Relaxed structures from a DFT study of chd adsorbed on Si-terminated Mo3Si(110)

They can include metastable forms and reference structures, such as a clean host or a free molecule. Learned potentials proposed many of the starting structures, and made any amorphous part.

A slab (C6H8Mo48Si24), relaxed in rev-vdW-DF2 with the first 32 atoms held:
86
Lattice="11.9807 0 0 -3.9936 11.2955 0 0 0 25" pbc="T T F"
Si 5.99 0 6
Si 9.984 1.412 6
Si 1.997 2.824 6
Si 5.99 4.236 6
Si -1.997 5.648 6
Si 1.997 7.06 6
Si 5.99 8.472 6
Si -1.997 9.884 6
Mo 0.499 0.706 6.865
Mo 3.494 0.706 6.865
Mo -0.499 3.53 6.865
Mo 8.486 3.53 6.865
Mo 4.493 6.354 6.865
Mo 7.488 6.354 6.865
Mo 0.499 9.178 6.865
Mo 3.494 9.178 6.865
Mo 7.987 0.706 7.729
Mo 5.99 2.118 7.729
Mo 3.994 3.53 7.729
Mo 1.997 4.942 7.729
Mo 0 6.354 7.729
Mo -1.997 7.766 7.729
Mo 7.987 9.178 7.729
Mo 5.99 10.589 7.729
Mo 1.498 2.118 8.594
Mo 10.483 2.118 8.594
Mo 6.489 4.942 8.594
Mo 9.485 4.942 8.594
Mo 2.496 7.766 8.594
Mo 5.491 7.766 8.594
Mo -1.498 10.589 8.594
Mo 1.498 10.589 8.594
Si 3.988 1.402 9.434
Si 7.989 2.84 9.431
Si -0.003 4.228 9.43
Si 4.006 5.664 9.439
Si 7.992 7.064 9.439
Si 0.006 8.491 9.433
Si 3.984 9.87 9.435
Si -3.989 11.294 9.441
Mo 9.425 0.631 10.297
Mo 6.536 0.798 10.317
Mo 5.429 3.451 10.323
Mo 2.562 3.615 10.321
Mo 1.451 6.267 10.314
Mo -1.449 6.434 10.304
Mo 6.535 9.229 10.332
Mo -2.55 9.103 10.366
Mo 9.984 3.527 11.14
Mo 2.014 0.728 11.156
Mo 0.011 2.143 11.15
Mo 7.982 4.941 11.158
Mo 5.986 6.354 11.168
Mo 4.003 7.764 11.173
Mo 2.005 9.182 11.153
Mo 0.004 10.6 11.172
Mo -0.419 7.84 12.038
Mo 7.53 10.716 12.019
Mo 4.449 2.06 12.113
Mo 7.525 2.188 12.098
Mo 0.47 4.886 12.106
Mo 3.545 5.007 12.111
Mo 4.428 10.533 12.063
Mo 8.412 7.582 12.162
Si 6.045 0.069 12.69
Si 9.917 1.361 12.659
Si 2.044 2.893 12.697
Si 5.949 4.176 12.694
Si -1.914 5.67 12.66
Si 1.955 7.001 12.686
Si 6.008 8.567 12.793
Si -2.008 9.873 12.752
H 7.717 11.141 14.028
C 7.785 7.603 14.565
C 9.04 8.182 14.62
C -2.687 9.646 14.619
H 7.71 6.514 14.656
C 6.534 8.413 14.677
H -2.075 7.54 14.786
C 8.038 10.496 14.899
H 5.746 7.832 15.185
H -1.864 9.889 15.311
C 6.815 9.725 15.42
H 5.934 10.387 15.391
H 0.313 0 15.613
H 6.999 9.473 16.482

A slab (C6H8Mo48Si24), relaxed in rev-vdW-DF2 with the first 32 atoms held:
86
Lattice="11.9807 0 0 -3.9936 11.2955 0 0 0 25" pbc="T T F"
Si 5.99 0 6
Si 9.984 1.412 6
Si 1.997 2.824 6
Si 5.99 4.236 6
Si -1.997 5.648 6
Si 1.997 7.06 6
Si 5.99 8.472 6
Si -1.997 9.884 6
Mo 0.499 0.706 6.865
Mo 3.494 0.706 6.865
Mo -0.499 3.53 6.865
Mo 8.486 3.53 6.865
Mo 4.493 6.354 6.865
Mo 7.488 6.354 6.865
Mo 0.499 9.178 6.865
Mo 3.494 9.178 6.865
Mo 7.987 0.706 7.729
Mo 5.99 2.118 7.729
Mo 3.994 3.53 7.729
Mo 1.997 4.942 7.729
Mo 0 6.354 7.729
Mo -1.997 7.766 7.729
Mo 7.987 9.178 7.729
Mo 5.99 10.589 7.729
Mo 1.498 2.118 8.594
Mo 10.483 2.118 8.594
Mo 6.489 4.942 8.594
Mo 9.485 4.942 8.594
Mo 2.496 7.766 8.594
Mo 5.491 7.766 8.594
Mo -1.498 10.589 8.594
Mo 1.498 10.589 8.594
Si 0.011 0.01 9.429
Si 3.989 1.414 9.431
Si 7.982 2.844 9.436
Si 0.001 4.224 9.436
Si 4.01 5.648 9.446
Si 7.979 7.059 9.428
Si 0.017 8.487 9.443
Si 3.985 9.87 9.442
Mo 9.414 0.625 10.319
Mo 6.532 0.794 10.312
Mo 2.585 3.609 10.308
Mo 1.476 6.252 10.319
Mo -1.433 6.448 10.309
Mo -2.55 9.101 10.318
Mo 6.548 9.26 10.32
Mo 5.405 3.445 10.385
Mo -0.019 2.103 11.137
Mo 9.991 3.538 11.149
Mo 8.013 4.967 11.119
Mo 1.998 9.176 11.15
Mo 2.004 0.713 11.166
Mo 5.992 6.372 11.156
Mo 3.989 7.757 11.178
Mo 0.008 10.609 11.176
Mo 7.582 2.185 12.055
Mo 0.437 4.878 12.084
Mo 8.443 7.708 12.104
Mo -0.457 7.829 12.105
Mo 4.447 10.52 12.115
Mo 7.541 10.661 12.097
Mo 4.38 2.001 12.264
Mo 3.597 5.07 12.281
Si 1.965 2.907 12.607
Si 6.064 0.051 12.682
Si 9.945 1.344 12.687
Si 6.069 4.279 12.662
Si -1.957 5.718 12.682
Si 1.933 7.009 12.694
Si 6.04 8.549 12.695
Si -2.039 9.824 12.689
C 4.901 2.584 14.443
C 6.145 3.447 14.409
H 7.054 2.815 14.528
C 3.706 3.349 14.573
C 3.705 4.801 14.57
H 5.239 6.36 14.655
H 2.817 2.827 14.943
H 2.751 5.196 14.933
H 4.942 1.645 15.009
C 4.911 5.492 15.25
C 6.096 4.542 15.494
H 7.043 5.105 15.52
H 4.571 5.902 16.217
H 5.986 4.038 16.472

A slab (C6H8Mo48Si24), relaxed in rev-vdW-DF2 with the first 32 atoms held:
86
Lattice="11.9807 0 0 -3.9936 11.2955 0 0 0 25" pbc="T T F"
Si 5.99 0 6
Si 9.984 1.412 6
Si 1.997 2.824 6
Si 5.99 4.236 6
Si -1.997 5.648 6
Si 1.997 7.06 6
Si 5.99 8.472 6
Si -1.997 9.884 6
Mo 0.499 0.706 6.865
Mo 3.494 0.706 6.865
Mo -0.499 3.53 6.865
Mo 8.486 3.53 6.865
Mo 4.493 6.354 6.865
Mo 7.488 6.354 6.865
Mo 0.499 9.178 6.865
Mo 3.494 9.178 6.865
Mo 7.987 0.706 7.729
Mo 5.99 2.118 7.729
Mo 3.994 3.53 7.729
Mo 1.997 4.942 7.729
Mo 0 6.354 7.729
Mo -1.997 7.766 7.729
Mo 7.987 9.178 7.729
Mo 5.99 10.589 7.729
Mo 1.498 2.118 8.594
Mo 10.483 2.118 8.594
Mo 6.489 4.942 8.594
Mo 9.485 4.942 8.594
Mo 2.496 7.766 8.594
Mo 5.491 7.766 8.594
Mo -1.498 10.589 8.594
Mo 1.498 10.589 8.594
Si 0 0.011 9.426
Si 3.996 1.412 9.438
Si 7.997 2.841 9.442
Si -0.008 4.221 9.438
Si 0.01 8.483 9.43
Si 3.982 9.871 9.439
Si 3.996 5.645 9.452
Si 7.986 7.058 9.452
Mo 9.426 0.623 10.313
Mo 6.543 0.797 10.312
Mo 5.438 3.439 10.324
Mo 1.438 6.272 10.305
Mo -1.444 6.44 10.308
Mo 6.541 9.259 10.311
Mo 2.55 3.585 10.356
Mo -2.545 9.12 10.35
Mo 1.996 0.702 11.106
Mo 0 2.109 11.144
Mo -0.005 10.594 11.122
Mo 9.988 3.54 11.161
Mo 7.984 4.945 11.167
Mo 5.997 6.357 11.167
Mo 3.998 7.768 11.163
Mo 1.994 9.17 11.156
Mo 4.407 1.969 12.135
Mo 7.533 2.192 12.103
Mo 0.453 4.887 12.078
Mo 3.549 5.021 12.057
Mo 8.465 7.738 12.094
Mo -0.464 7.845 12.079
Mo 4.462 10.523 12.108
Mo 7.551 10.662 12.07
Si 6.065 0.046 12.654
Si 9.93 1.355 12.671
Si 5.917 4.148 12.7
Si -1.949 5.726 12.686
Si 1.945 6.99 12.683
Si 6.054 8.545 12.694
Si 1.948 2.832 12.81
Si -1.95 9.919 12.84
H 0.262 0.238 14.074
C 3.441 0.218 14.726
C 3.478 1.586 14.657
C 2.209 2.384 14.692
C -1.782 10.71 14.687
H 4.439 2.098 14.803
H 0.391 10.966 14.814
C 0.908 0.185 14.987
H 2.394 3.362 15.167
H -1.669 9.825 15.333
C 1.106 1.634 15.449
H 0.148 2.175 15.374
H -3.683 10.926 15.726
H 1.389 1.625 16.518

A slab (C6H8Mo48Si24), relaxed in rev-vdW-DF2 with the first 32 atoms held:
86
Lattice="11.9807 0 0 -3.9936 11.2955 0 0 0 25" pbc="T T F"
Si 5.99 0 6
Si 9.984 1.412 6
Si 1.997 2.824 6
Si 5.99 4.236 6
Si -1.997 5.648 6
Si 1.997 7.06 6
Si 5.99 8.472 6
Si -1.997 9.884 6
Mo 0.499 0.706 6.865
Mo 3.494 0.706 6.865
Mo -0.499 3.53 6.865
Mo 8.486 3.53 6.865
Mo 4.493 6.354 6.865
Mo 7.488 6.354 6.865
Mo 0.499 9.178 6.865
Mo 3.494 9.178 6.865
Mo 7.987 0.706 7.729
Mo 5.99 2.118 7.729
Mo 3.994 3.53 7.729
Mo 1.997 4.942 7.729
Mo 0 6.354 7.729
Mo -1.997 7.766 7.729
Mo 7.987 9.178 7.729
Mo 5.99 10.589 7.729
Mo 1.498 2.118 8.594
Mo 10.483 2.118 8.594
Mo 6.489 4.942 8.594
Mo 9.485 4.942 8.594
Mo 2.496 7.766 8.594
Mo 5.491 7.766 8.594
Mo -1.498 10.589 8.594
Mo 1.498 10.589 8.594
Si 0.004 0.011 9.425
Si 3.985 1.407 9.438
Si 7.994 2.843 9.442
Si 0.011 4.246 9.444
Si 3.995 5.664 9.433
Si 7.977 7.043 9.444
Si 0.023 8.473 9.439
Si 3.992 9.879 9.423
Mo 9.429 0.627 10.318
Mo 6.557 0.797 10.311
Mo 5.403 3.475 10.323
Mo 2.539 3.635 10.304
Mo -1.419 6.416 10.309
Mo -2.556 9.089 10.309
Mo 6.551 9.262 10.317
Mo 1.466 6.253 10.412
Mo 1.983 0.68 11.135
Mo 4.005 7.783 11.124
Mo 2.013 9.22 11.13
Mo -0.004 2.117 11.162
Mo 9.997 3.539 11.173
Mo 7.982 4.938 11.153
Mo 5.982 6.349 11.178
Mo -0.001 10.596 11.152
Mo 4.446 2.041 12.094
Mo 7.531 2.186 12.104
Mo 8.445 7.706 12.107
Mo -0.452 7.854 12.062
Mo 4.449 10.527 12.102
Mo 7.53 10.652 12.101
Mo 3.58 5.076 12.214
Mo 0.412 4.765 12.292
Si 2.076 2.818 12.598
Si 6.041 0.075 12.685
Si 9.936 1.348 12.688
Si 5.948 4.165 12.704
Si -1.973 5.729 12.671
Si 1.993 7.215 12.732
Si 6.03 8.535 12.687
Si -2.045 9.815 12.682
C 3.04 5.329 14.407
C 1.866 4.468 14.485
C 2.647 6.793 14.513
C 0.524 4.977 14.57
H 3.539 7.428 14.634
H -0.318 6.996 14.675
H 2.037 3.441 14.836
H -0.213 4.203 14.827
H 3.874 5.005 15.044
C 0.304 6.315 15.291
C 1.62 7.014 15.631
H 1.448 8.091 15.795
H -0.283 6.128 16.206
H 2.041 6.6 16.566

A slab (C6H8Mo48Si24), relaxed in rev-vdW-DF2 with the first 32 atoms held:
86
Lattice="11.9807 0 0 -3.9936 11.2955 0 0 0 25" pbc="T T F"
Si 5.99 0 6
Si 9.984 1.412 6
Si 1.997 2.824 6
Si 5.99 4.236 6
Si -1.997 5.648 6
Si 1.997 7.06 6
Si 5.99 8.472 6
Si -1.997 9.884 6
Mo 0.499 0.706 6.865
Mo 3.494 0.706 6.865
Mo -0.499 3.53 6.865
Mo 8.486 3.53 6.865
Mo 4.493 6.354 6.865
Mo 7.488 6.354 6.865
Mo 0.499 9.178 6.865
Mo 3.494 9.178 6.865
Mo 7.987 0.706 7.729
Mo 5.99 2.118 7.729
Mo 3.994 3.53 7.729
Mo 1.997 4.942 7.729
Mo 0 6.354 7.729
Mo -1.997 7.766 7.729
Mo 7.987 9.178 7.729
Mo 5.99 10.589 7.729
Mo 1.498 2.118 8.594
Mo 10.483 2.118 8.594
Mo 6.489 4.942 8.594
Mo 9.485 4.942 8.594
Mo 2.496 7.766 8.594
Mo 5.491 7.766 8.594
Mo -1.498 10.589 8.594
Mo 1.498 10.589 8.594
Si 3.985 1.401 9.435
Si 7.985 2.839 9.43
Si 0 4.226 9.43
Si 4.006 5.663 9.44
Si 7.988 7.062 9.436
Si 0.007 8.492 9.429
Si 3.988 9.865 9.433
Si -3.988 11.29 9.436
Mo 9.419 0.631 10.291
Mo 6.533 0.797 10.315
Mo 5.429 3.452 10.322
Mo 2.562 3.613 10.321
Mo 1.451 6.267 10.315
Mo -1.445 6.435 10.299
Mo -2.55 9.094 10.366
Mo 6.548 9.232 10.353
Mo 0.006 2.135 11.149
Mo 9.98 3.524 11.127
Mo 2.01 0.726 11.163
Mo 7.981 4.943 11.158
Mo 5.984 6.354 11.177
Mo 3.997 7.763 11.176
Mo 2.001 9.182 11.151
Mo -0.008 10.592 11.171
Mo -0.414 7.836 12.025
Mo 4.417 10.529 12.043
Mo 7.547 10.747 12.033
Mo 4.444 2.057 12.112
Mo 7.52 2.181 12.102
Mo 0.465 4.879 12.104
Mo 3.543 5.005 12.113
Mo 8.419 7.58 12.178
Si -1.914 5.651 12.644
Si 6.033 0.066 12.687
Si 9.908 1.372 12.656
Si 2.042 2.898 12.697
Si 5.946 4.17 12.696
Si 1.949 6.996 12.687
Si 5.99 8.549 12.787
Si -2.047 9.886 12.765
H 7.11 10.794 14.062
C 7.776 7.681 14.544
C 9.126 7.994 14.574
H 7.487 6.631 14.658
C 6.68 8.693 14.652
C -2.362 9.405 14.67
H -2.141 7.197 14.784
C 7.19 10.109 14.963
H -1.366 9.427 15.143
H 5.918 8.362 15.376
C -3.36 10.23 15.485
H -3.072 11.293 15.507
H 6.481 10.618 15.638
H -3.324 9.86 16.527
